Relaxed structures from a DFT study of interstitial H near the interface of amorphous Al2O3 on β-Ga2O3(-201)

They can include metastable forms and reference structures, such as a clean host or a free molecule. Learned potentials proposed many of the starting structures, and made any amorphous part.

A periodic cell (Al48Ga60HO162, net moment 1 μB), relaxed in r2SCAN:
271
Lattice="10.5862 0 0 0.3246 10.5813 0 0 0 25.3893" pbc="T T T"
Al 0.458 9.936 0.028
Ga 5.972 8.695 0.134
Ga 3.72 6.627 0.192
Ga 7.83 0.148 0.423
Ga 9.877 2.253 0.353
Ga 1.675 4.241 0.439
O 3.348 4.851 0.876
O 5.459 6.985 0.853
O 7.611 9.082 1.043
O 0.983 2.671 1.089
O 0.384 5.515 1.082
O 4.766 9.961 1.105
O 9.594 0.468 1.181
O 3.881 1.913 1.244
O 6.202 4.024 1.166
O 8.383 6.138 1.172
O 6.652 1.438 1.266
O 2.632 7.671 1.265
O 10.495 8.49 1.308
O 1.852 10.424 1.312
O 8.812 3.389 1.41
Ga 6.469 5.885 2.047
Ga 4.337 3.757 2.107
Ga 2.081 1.598 2.233
Ga 1.056 7.178 2.232
Ga 8.697 8.024 2.191
Ga 3.22 9.26 2.155
Ga 5.069 0.79 2.425
Ga 7.272 2.898 2.486
Ga 9.391 4.948 2.481
Ga 10.852 10.105 2.629
O 4.948 5.303 3.148
O 2.768 3.195 3.188
O 7.137 7.361 3.181
O 3.319 0.379 3.299
O 5.508 2.524 3.34
O 9.902 6.716 3.261
O 7.671 4.638 3.363
O 2.076 6.027 3.433
O 4.291 8.188 3.424
O 1.5 8.823 3.402
O 0.633 1.071 3.489
O 9.269 9.445 3.459
O 6.461 10.254 3.512
O 8.331 1.763 3.599
O 10.527 3.924 3.573
Ga 3.788 6.495 3.96
Ga 5.991 8.535 4.022
Ga 1.664 4.354 4.077
Ga 7.801 0.098 4.158
Ga 10.015 2.259 4.152
Ga 9.757 6.886 5.131
Ga 3.195 0.524 5.155
Ga 5.38 2.65 5.2
Ga 7.563 4.772 5.213
Ga 1.387 8.954 5.245
O 4.897 0.959 5.719
O 9.27 5.209 5.729
O 0.853 7.28 5.743
O 7.079 3.083 5.752
O 3.07 9.435 5.754
O 4.226 3.844 5.945
O 1.496 4.489 5.941
O 6.411 5.965 5.949
O 3.669 6.608 5.869
O 5.865 8.712 5.904
O 7.691 0.26 5.998
O 2.064 1.718 5.968
O 9.875 2.39 6
O 8.611 8.058 5.951
O 10.798 10.167 5.981
Ga 4.855 5.385 6.947
Ga 4.102 8.353 6.943
Ga 0.507 1.135 6.988
Ga 8.11 2.028 7.014
Ga 2.682 3.254 6.979
Ga 10.294 4.145 6.988
Ga 1.903 6.235 6.958
Ga 7.057 7.492 6.963
Ga 9.238 9.59 6.989
Ga 6.258 10.484 6.975
O 9.32 0.778 8.005
O 6.55 1.445 8.007
O 0.921 2.902 7.997
O 8.735 3.573 8.015
O 3.11 5.025 7.989
O 0.354 5.661 8.008
O 5.281 7.126 7.978
O 2.532 7.78 7.96
O 7.463 9.232 7.992
O 4.72 9.892 7.984
O 1.545 0.066 8.22
O 3.727 2.192 8.21
O 5.896 4.322 8.212
O 8.088 6.425 8.217
O 10.274 8.525 8.221
Ga 3.243 0.507 8.764
Ga 5.408 2.647 8.791
Ga 7.58 4.763 8.805
Ga 9.782 6.85 8.794
Ga 1.386 8.962 8.774
Ga 5.171 7.258 9.844
Ga 9.196 0.914 9.862
Ga 0.789 3.049 9.855
Ga 2.98 5.157 9.857
Ga 7.348 9.368 9.854
O 0.307 1.361 10.409
O 2.491 3.473 10.405
O 4.672 5.591 10.435
O 6.862 7.689 10.423
O 9.039 9.812 10.416
O 3.121 0.643 10.624
O 8.037 2.118 10.628
O 10.213 4.245 10.626
O 4.003 8.446 10.612
O 1.255 9.095 10.633
O 6.185 10.578 10.606
O 5.294 2.777 10.654
O 7.47 4.897 10.672
O 1.825 6.345 10.657
O 9.666 6.994 10.66
Ga 1.353 0.284 11.627
Ga 6.481 1.532 11.643
Ga 4.641 9.988 11.621
Ga 3.531 2.415 11.66
Ga 8.666 3.661 11.655
Ga 5.697 4.534 11.707
Ga 0.258 5.77 11.682
Ga 7.889 6.635 11.709
Ga 2.454 7.877 11.658
Ga 10.084 8.74 11.663
O 1.985 1.812 12.64
O 10.705 10.29 12.63
O 4.731 1.175 12.71
O 6.928 3.3 12.733
O 4.127 3.96 12.667
O 6.322 6.071 12.706
O 8.526 8.178 12.666
O 2.874 9.614 12.664
O 7.517 0.453 12.835
O 9.711 2.587 12.833
O 9.116 5.419 12.77
O 0.683 7.539 12.78
O 5.679 8.917 12.83
O 1.296 4.685 12.85
O 3.459 6.851 12.945
Ga 9.216 0.906 13.347
Ga 0.82 3.006 13.391
Ga 7.364 9.357 13.412
Ga 2.965 5.156 13.455
Ga 5.157 7.277 13.462
Al 2.787 9.738 14.434
Al 4.663 1.214 14.514
Al 6.881 3.384 14.53
Al 9.133 5.498 14.594
Al 0.557 7.646 14.594
O 4.445 10.156 14.938
O 6.291 1.763 14.996
O 1.291 0.252 15.144
O 8.538 3.877 15.075
O 0.184 5.978 15.112
O 9.08 0.988 15.185
O 0.735 2.924 15.22
O 5.661 4.533 15.206
O 2.16 8.24 15.154
O 2.876 5.054 15.264
O 8.008 6.681 15.313
O 5.329 7.378 15.309
O 7.259 9.496 15.254
O 3.521 2.313 15.353
O 9.982 8.759 15.394
Al 6.428 6.074 15.917
Al 1.852 1.721 16.009
Al 7.301 0.677 16.11
Al 4.058 3.901 16.094
Al 9.636 2.736 16.211
Al 5.556 9.058 16.162
Al 10.495 10.359 16.171
Al 1.352 5.16 16.442
Al 8.454 8.299 16.423
Al 2.335 8.313 16.96
O 5.639 0.133 17.061
O 0.103 1.379 17.123
O 7.966 2.256 17.068
O 10.469 4.18 17.183
O 8.718 10.204 17.232
O 1.5 6.786 17.343
O 6.741 8.083 17.336
O 3.943 9.051 17.257
O 2.639 4.173 17.428
O 6.922 5.25 17.392
O 2.6 1.04 17.547
O 1.034 9.46 17.452
O 5.086 3.516 17.662
O 9.303 7.194 17.701
Al 4.087 0.143 17.916
Al 6.966 3.405 18.087
Al 1.071 0.43 18.286
Al 8.202 5.945 18.362
Al 3.801 4.113 18.72
Al 0.32 7.425 18.686
Al 7.785 0.542 18.813
Al 10.207 4.104 18.916
O 8.454 4.255 18.985
Al 6.617 8.272 19.11
O 6.612 1.917 19.169
O 10.695 5.746 19.553
O 2.091 7.902 19.627
O 4.359 0.438 19.668
O 4.169 5.559 19.66
O 7.472 6.806 19.721
O 4.913 8.334 19.714
O 7.533 9.636 19.703
O 9.132 0.69 19.888
O 0.454 2.87 19.856
O 10.288 8.585 19.922
O 1.157 0.171 19.956
O 3.48 2.937 20.001
Al 3.596 7.173 20.116
Al 5.202 2.057 20.279
Al 1.929 3.062 20.816
Al 4.405 9.707 20.799
Al 10.517 1.274 20.901
Al 1.219 9.102 20.852
Al 9.044 9.607 20.865
O 5.799 3.714 20.981
Al 5.028 5.302 21.331
Al 0.318 5.823 21.301
Al 7.979 6.5 21.395
O 1.658 4.657 21.662
O 9.233 5.241 21.838
O 4.073 6.851 21.805
O 2.906 9.425 21.771
O 8.63 8.037 21.929
O 10.591 10.241 21.921
O 5.388 1.466 21.978
O 1.565 1.823 21.957
O 0.891 7.327 22.001
O 6.399 6.238 22.076
O 5.542 9.307 22.083
O 9.489 2.212 22.238
O 8.136 10.554 22.319
Al 6.152 0.059 22.749
Al 5.615 3.119 22.764
O 4.278 4.4 22.768
Al 5.468 7.637 22.841
Al 8.889 3.739 22.901
Al 9.254 0.647 23.217
Al 2.62 4.762 23.171
O 7.189 3.704 23.495
Al 3.09 9.414 23.563
Al 1.732 1.717 23.681
Al 0.955 7.37 23.736
Al 8.611 8.291 23.68
O 6.905 7.956 24.004
O 3.05 0.534 24.106
O 2.062 3.401 24.155
O 2.127 6.107 24.222
O 9.844 7.042 24.245
O 4.265 8.186 24.196
H 4.725 5.558 24.293
O 1.512 8.951 24.259
O 0.232 1.026 24.36
O 5.269 2.42 24.413
O 9.752 4.15 24.411
O 9.403 9.728 24.405
O 6.199 10.501 24.506
O 8.258 1.674 24.682
Al 4.486 0.972 25.152
Al 6.819 2.881 25.159
Al 9.572 5.658 25.303

A periodic cell (Al48Ga60HO162, charge +1), relaxed in r2SCAN:
271
Lattice="10.5862 0 0 0.3246 10.5813 0 0 0 25.3893" pbc="T T T"
Al 0.471 9.951 0.041
Ga 3.68 6.699 0.226
Ga 5.992 8.696 0.152
Ga 7.854 0.153 0.438
Ga 9.894 2.259 0.356
Ga 1.683 4.258 0.445
O 3.417 4.848 0.736
O 5.455 6.958 0.781
O 7.626 9.084 1.039
O 0.996 2.684 1.076
O 0.404 5.532 1.079
O 4.77 9.962 1.103
O 9.609 0.482 1.186
O 3.892 1.921 1.238
O 6.196 4.036 1.167
O 8.391 6.142 1.168
O 6.672 1.442 1.273
O 2.608 7.711 1.289
O 10.496 8.505 1.314
O 1.86 10.443 1.318
O 8.772 3.394 1.362
Ga 6.456 5.896 2.031
Ga 4.346 3.773 2.093
Ga 2.084 1.612 2.234
Ga 8.7 8.033 2.205
Ga 3.215 9.289 2.188
Ga 1.039 7.202 2.26
Ga 5.073 0.803 2.438
Ga 7.269 2.904 2.513
Ga 9.373 4.957 2.48
Ga 10.852 10.122 2.644
O 2.76 3.238 3.137
O 4.927 5.326 3.115
O 7.121 7.369 3.155
O 3.324 0.398 3.303
O 5.505 2.534 3.343
O 9.895 6.725 3.265
O 7.667 4.641 3.363
O 2.08 6.034 3.413
O 4.296 8.194 3.415
O 1.498 8.843 3.415
O 0.639 1.091 3.487
O 10.521 3.927 3.545
O 9.266 9.458 3.458
O 6.467 10.257 3.506
O 8.342 1.767 3.595
Ga 3.783 6.508 3.97
Ga 5.992 8.541 4.029
Ga 1.654 4.37 4.072
Ga 7.8 0.108 4.169
Ga 10.019 2.27 4.165
Ga 9.754 6.89 5.144
Ga 3.195 0.528 5.168
Ga 5.379 2.653 5.211
Ga 7.562 4.775 5.221
Ga 1.383 8.962 5.263
O 4.901 0.959 5.715
O 7.082 3.082 5.746
O 9.273 5.207 5.72
O 0.857 7.28 5.734
O 3.074 9.435 5.749
O 4.22 3.852 5.935
O 1.491 4.493 5.931
O 6.406 5.971 5.94
O 3.666 6.612 5.867
O 8.605 8.065 5.947
O 5.864 8.716 5.904
O 7.688 0.266 6.003
O 2.06 1.726 5.961
O 9.873 2.397 6.004
O 10.791 10.177 5.98
Ga 4.852 5.389 6.948
Ga 0.505 1.141 6.995
Ga 8.107 2.033 7.023
Ga 2.679 3.26 6.978
Ga 10.289 4.149 6.995
Ga 1.899 6.239 6.962
Ga 7.053 7.495 6.965
Ga 4.1 8.358 6.95
Ga 9.233 9.595 6.995
Ga 6.256 10.488 6.983
O 9.318 0.781 8.008
O 6.546 1.451 8.008
O 0.919 2.907 7.997
O 8.73 3.579 8.015
O 3.105 5.027 7.985
O 0.349 5.666 8.004
O 5.278 7.128 7.976
O 2.526 7.786 7.956
O 7.46 9.233 7.994
O 4.716 9.897 7.983
O 1.544 0.067 8.215
O 3.725 2.194 8.203
O 5.893 4.324 8.206
O 8.086 6.426 8.211
O 10.272 8.525 8.217
Ga 3.24 0.512 8.766
Ga 5.402 2.652 8.793
Ga 7.574 4.767 8.808
Ga 9.777 6.852 8.797
Ga 1.382 8.965 8.777
Ga 5.168 7.255 9.845
Ga 9.194 0.911 9.866
Ga 0.786 3.046 9.858
Ga 2.976 5.154 9.856
Ga 7.346 9.363 9.857
O 0.305 1.359 10.411
O 2.488 3.47 10.404
O 4.668 5.587 10.432
O 6.859 7.684 10.425
O 9.036 9.808 10.418
O 3.118 0.644 10.625
O 8.035 2.114 10.63
O 10.208 4.242 10.626
O 3.999 8.444 10.607
O 1.25 9.095 10.634
O 6.183 10.574 10.607
O 5.29 2.775 10.654
O 7.465 4.895 10.674
O 1.819 6.342 10.653
O 9.659 6.989 10.662
Ga 1.348 0.282 11.629
Ga 6.478 1.528 11.639
Ga 4.636 9.986 11.617
Ga 3.527 2.411 11.661
Ga 8.663 3.657 11.654
Ga 5.692 4.53 11.705
Ga 0.252 5.766 11.679
Ga 7.884 6.63 11.713
Ga 2.45 7.875 11.651
Ga 10.079 8.736 11.666
O 1.982 1.808 12.645
O 10.701 10.287 12.635
O 4.729 1.171 12.711
O 6.923 3.294 12.731
O 4.123 3.956 12.667
O 6.317 6.066 12.709
O 8.522 8.172 12.669
O 2.872 9.613 12.662
O 7.51 0.453 12.843
O 9.704 2.588 12.842
O 1.288 4.681 12.85
O 9.106 5.407 12.778
O 0.677 7.532 12.776
O 5.669 8.917 12.833
O 3.452 6.851 12.94
Ga 9.211 0.905 13.348
Ga 0.817 3.003 13.391
Ga 2.958 5.155 13.442
Ga 7.357 9.353 13.404
Ga 5.149 7.274 13.457
Al 2.783 9.733 14.428
Al 4.661 1.206 14.51
Al 6.872 3.372 14.52
Al 9.125 5.479 14.601
Al 0.551 7.636 14.585
O 6.287 1.757 15.013
O 4.44 10.152 14.953
O 8.519 3.856 15.105
O 10.761 5.968 15.114
O 2.157 8.232 15.145
O 1.285 0.238 15.152
O 9.072 0.992 15.191
O 0.73 2.916 15.224
O 5.654 4.525 15.193
O 3.514 2.302 15.345
O 2.868 5.05 15.254
O 8.002 6.667 15.32
O 5.321 7.372 15.309
O 7.249 9.489 15.251
O 9.979 8.751 15.387
Al 6.416 6.062 15.902
Al 1.85 1.712 16.004
Al 7.3 0.649 16.101
Al 4.05 3.895 16.063
Al 9.638 2.713 16.215
Al 5.552 9.048 16.161
Al 10.485 10.346 16.17
Al 1.34 5.152 16.429
Al 8.451 8.298 16.415
Al 2.337 8.301 16.942
O 5.646 0.124 17.085
O 0.099 1.363 17.128
O 7.961 2.195 17.141
O 10.453 4.17 17.183
O 8.724 10.182 17.222
O 1.502 6.779 17.34
O 6.74 8.08 17.338
O 3.942 9.039 17.27
O 2.623 4.165 17.416
O 6.902 5.245 17.39
O 2.597 1.031 17.548
O 1.028 9.433 17.46
O 5.078 3.502 17.632
O 9.297 7.196 17.699
Al 4.082 0.137 17.913
Al 6.948 3.413 18.071
Al 1.07 0.411 18.278
Al 8.184 5.958 18.343
Al 3.803 4.119 18.677
Al 0.314 7.445 18.662
Al 7.78 0.611 18.783
Al 10.193 4.119 18.912
O 8.436 4.276 18.992
Al 6.627 8.305 19.1
O 6.582 1.988 19.232
O 10.706 5.757 19.541
O 4.258 5.597 19.553
O 2.085 7.898 19.633
O 4.341 0.439 19.679
O 7.464 6.818 19.721
O 4.921 8.328 19.737
O 7.526 9.681 19.691
O 9.126 0.721 19.878
O 0.443 2.894 19.866
O 10.283 8.596 19.917
O 1.159 0.179 19.954
O 3.483 2.959 19.979
Al 3.589 7.17 20.081
Al 5.146 2.046 20.297
Al 1.931 3.064 20.792
Al 9.042 9.648 20.845
Al 4.4 9.702 20.802
Al 10.515 1.288 20.892
Al 1.211 9.109 20.85
O 5.645 3.761 21.116
Al 5.187 5.434 21.155
Al 0.36 5.84 21.276
Al 8.052 6.543 21.381
O 1.743 4.685 21.625
O 9.278 5.262 21.831
O 4.091 6.739 21.776
O 2.91 9.4 21.772
O 1.594 1.837 21.948
O 8.652 8.08 21.931
O 10.593 10.261 21.912
O 5.399 1.479 21.996
O 0.905 7.338 22.001
O 6.463 6.277 22.062
O 5.532 9.303 22.093
O 9.511 2.228 22.24
O 8.139 10.579 22.317
Al 6.159 0.054 22.754
Al 5.69 3.104 22.807
Al 8.936 3.76 22.906
Al 5.495 7.639 22.854
Al 9.264 0.66 23.22
Al 2.587 4.819 23.179
O 4.355 4.459 23.277
O 7.239 3.713 23.51
Al 3.099 9.418 23.564
Al 1.74 1.728 23.675
Al 0.947 7.404 23.736
Al 8.62 8.313 23.686
O 6.914 7.965 24.004
O 3.071 0.544 24.098
O 2.03 3.432 24.128
H 4.43 4.263 24.239
O 2.141 6.163 24.222
O 9.845 7.06 24.243
O 4.242 8.129 24.166
O 1.52 8.973 24.263
O 0.247 1.035 24.359
O 5.333 2.413 24.449
O 9.789 4.175 24.409
O 9.417 9.742 24.407
O 6.199 10.488 24.505
O 8.281 1.666 24.678
Al 4.505 0.958 25.169
Al 6.896 2.879 25.209
Al 9.589 5.676 25.306

A periodic cell (Al48Ga60HO162, charge -1), relaxed in r2SCAN:
271
Lattice="10.5862 0 0 0.3246 10.5813 0 0 0 25.3893" pbc="T T T"
Al 0.453 9.936 0.013
Ga 5.956 8.701 0.129
Ga 3.874 6.499 0.23
Ga 7.82 0.156 0.41
Ga 9.884 2.262 0.36
Ga 1.652 4.297 0.36
O 3.279 4.825 1.008
O 5.504 7.062 0.997
O 0.992 2.703 1.075
O 0.342 5.519 1.117
O 7.615 9.091 1.05
O 4.776 9.985 1.105
O 9.598 0.468 1.174
O 6.211 4.027 1.164
O 8.375 6.15 1.191
O 2.689 7.615 1.231
O 6.65 1.443 1.268
O 3.883 1.916 1.25
O 10.511 8.488 1.299
O 1.86 10.415 1.295
O 8.838 3.389 1.443
Ga 4.322 3.744 2.137
Ga 6.503 5.898 2.086
Ga 3.237 9.231 2.11
Ga 2.086 1.609 2.212
Ga 1.09 7.159 2.191
Ga 8.705 8.027 2.19
Ga 5.069 0.79 2.42
Ga 7.278 2.906 2.47
Ga 9.421 4.954 2.481
Ga 10.869 10.097 2.609
O 4.969 5.292 3.182
O 3.322 0.371 3.289
O 5.517 2.525 3.342
O 2.785 3.146 3.261
O 9.917 6.725 3.264
O 7.185 7.366 3.25
O 7.684 4.645 3.366
O 4.289 8.2 3.447
O 1.518 8.813 3.383
O 0.637 1.067 3.477
O 2.077 6.033 3.459
O 9.289 9.45 3.461
O 6.463 10.262 3.521
O 8.327 1.772 3.608
O 10.534 3.93 3.599
Ga 3.797 6.496 3.951
Ga 5.998 8.539 4.016
Ga 7.811 0.099 4.146
Ga 10.021 2.257 4.138
Ga 1.679 4.348 4.074
Ga 3.195 0.53 5.132
Ga 9.762 6.894 5.119
Ga 5.383 2.654 5.194
Ga 7.569 4.779 5.209
Ga 1.397 8.952 5.221
O 4.893 0.967 5.726
O 9.27 5.222 5.742
O 7.078 3.093 5.762
O 0.851 7.293 5.757
O 3.067 9.448 5.765
O 1.503 4.493 5.948
O 3.675 6.612 5.875
O 5.869 8.718 5.909
O 7.697 0.261 5.994
O 2.072 1.714 5.977
O 9.881 2.389 5.995
O 4.236 3.845 5.959
O 6.42 5.965 5.963
O 8.622 8.059 5.964
O 10.81 10.164 5.98
Ga 4.86 5.389 6.948
Ga 4.106 8.357 6.936
Ga 0.514 1.133 6.979
Ga 8.117 2.029 7.003
Ga 2.688 3.255 6.976
Ga 10.302 4.148 6.979
Ga 1.91 6.239 6.952
Ga 7.063 7.497 6.961
Ga 9.247 9.592 6.981
Ga 6.261 10.485 6.966
O 9.326 0.779 8.003
O 6.558 1.446 8.007
O 0.925 2.904 7.997
O 8.744 3.572 8.016
O 3.115 5.029 7.994
O 0.362 5.662 8.015
O 5.286 7.131 7.982
O 2.541 7.78 7.968
O 7.467 9.237 7.993
O 4.726 9.893 7.989
O 1.545 0.073 8.229
O 3.729 2.198 8.22
O 5.899 4.328 8.223
O 8.09 6.432 8.227
O 10.276 8.534 8.231
Ga 3.248 0.509 8.758
Ga 5.415 2.648 8.787
Ga 7.588 4.763 8.8
Ga 9.789 6.853 8.788
Ga 1.392 8.964 8.769
Ga 5.174 7.262 9.842
Ga 7.351 9.372 9.85
Ga 9.199 0.918 9.855
Ga 0.791 3.052 9.85
Ga 2.983 5.161 9.855
O 0.307 1.367 10.412
O 2.491 3.479 10.409
O 4.673 5.597 10.441
O 6.864 7.695 10.427
O 9.039 9.818 10.42
O 5.864 -0.001 10.608
O 3.124 0.644 10.623
O 8.04 2.119 10.629
O 10.217 4.247 10.629
O 4.008 8.448 10.617
O 1.259 9.097 10.632
O 5.298 2.779 10.654
O 7.475 4.899 10.671
O 1.83 6.347 10.663
O 9.671 6.998 10.659
Ga 1.356 0.286 11.623
Ga 6.484 1.534 11.643
Ga 4.644 9.991 11.623
Ga 3.534 2.416 11.657
Ga 8.669 3.663 11.655
Ga 5.702 4.535 11.704
Ga 0.261 5.773 11.681
Ga 7.893 6.639 11.704
Ga 2.458 7.881 11.659
Ga 10.087 8.742 11.66
O 1.988 1.815 12.638
O 10.709 10.292 12.629
O 4.732 1.176 12.71
O 6.932 3.303 12.734
O 4.131 3.962 12.665
O 6.327 6.073 12.704
O 8.531 8.181 12.666
O 2.875 9.616 12.665
O 7.52 0.453 12.835
O 9.714 2.588 12.832
O 9.12 5.424 12.768
O 0.686 7.543 12.783
O 5.684 8.918 12.831
O 1.299 4.687 12.851
O 3.464 6.855 12.947
Ga 9.219 0.907 13.347
Ga 0.824 3.008 13.39
Ga 7.369 9.357 13.416
Ga 2.969 5.158 13.453
Ga 5.163 7.277 13.464
Al 2.787 9.739 14.436
Al 4.664 1.213 14.514
Al 6.887 3.387 14.534
Al 9.135 5.505 14.591
Al 0.559 7.649 14.599
O 4.445 10.154 14.932
O 6.292 1.764 14.989
O 1.292 0.259 15.138
O 8.547 3.884 15.063
O 0.186 5.979 15.109
O 9.084 0.985 15.182
O 0.738 2.929 15.219
O 5.668 4.539 15.206
O 2.16 8.242 15.159
O 3.522 2.314 15.348
O 2.881 5.058 15.261
O 8.009 6.686 15.312
O 5.332 7.377 15.31
O 7.261 9.495 15.255
O 9.982 8.761 15.398
Al 6.434 6.078 15.929
Al 1.852 1.724 16.012
Al 7.299 0.686 16.116
Al 4.063 3.902 16.093
Al 9.637 2.745 16.211
Al 5.557 9.058 16.164
Al 10.498 10.363 16.171
Al 1.355 5.159 16.443
Al 8.455 8.298 16.433
O 5.63 0.135 17.044
O 7.965 2.277 17.038
Al 2.331 8.313 16.97
O 0.105 1.385 17.12
O 10.475 4.183 17.185
O 8.715 10.21 17.233
O 1.494 6.784 17.341
O 6.737 8.082 17.34
O 3.943 9.049 17.252
O 2.644 4.166 17.418
O 6.934 5.25 17.397
O 1.036 9.471 17.445
O 2.6 1.038 17.544
O 5.092 3.515 17.652
O 9.302 7.19 17.704
Al 4.085 0.137 17.915
Al 6.972 3.397 18.093
Al 1.07 0.437 18.293
Al 8.215 5.933 18.378
Al 3.804 4.099 18.716
Al 0.318 7.413 18.703
Al 7.79 0.512 18.826
Al 10.219 4.093 18.923
O 8.464 4.235 18.981
O 6.617 1.883 19.137
Al 6.606 8.251 19.124
O 4.156 5.55 19.649
O 10.677 5.743 19.56
O 2.079 7.886 19.623
O 4.368 0.413 19.659
O 7.472 6.792 19.728
O 4.897 8.303 19.714
O 7.535 9.615 19.702
O 0.478 2.859 19.845
O 9.14 0.686 19.888
O 10.281 8.585 19.919
O 1.159 0.154 19.956
O 3.483 2.907 19.973
Al 3.576 7.152 20.138
Al 5.214 2.045 20.261
Al 1.951 3.07 20.831
Al 4.417 9.687 20.804
Al 10.531 1.27 20.907
O 5.851 3.696 20.915
Al 1.214 9.087 20.866
Al 9.044 9.597 20.879
Al 5.01 5.255 21.315
Al 0.308 5.819 21.317
Al 7.948 6.495 21.417
O 1.644 4.66 21.648
O 9.216 5.243 21.845
O 4.021 6.807 21.831
O 2.911 9.417 21.769
O 1.556 1.813 21.947
O 8.611 8.036 21.933
O 10.59 10.238 21.922
O 5.391 1.444 21.955
O 0.869 7.347 21.993
O 5.58 9.27 22.049
O 6.358 6.224 22.07
O 9.488 2.216 22.234
O 8.138 10.558 22.31
O 4.193 4.249 22.587
Al 6.15 0.036 22.737
Al 5.587 3.099 22.734
Al 8.872 3.737 22.904
Al 5.417 7.605 22.888
Al 9.252 0.656 23.217
Al 2.643 4.783 23.167
O 7.164 3.695 23.469
Al 3.076 9.432 23.572
Al 1.736 1.727 23.675
Al 0.903 7.354 23.738
Al 8.58 8.3 23.686
O 6.892 7.93 24.018
O 3.041 0.55 24.105
O 2.104 3.384 24.14
O 1.843 5.955 24.227
O 4.319 8.347 24.197
O 1.494 8.936 24.248
H 4.419 5.867 24.283
O 9.788 7.059 24.251
O 0.232 1.027 24.351
O 5.249 2.425 24.4
O 9.716 4.154 24.424
O 9.389 9.739 24.399
O 6.23 10.523 24.502
O 8.26 1.695 24.687
Al 4.483 0.974 25.145
Al 6.794 2.893 25.138
Al 9.553 5.671 25.307
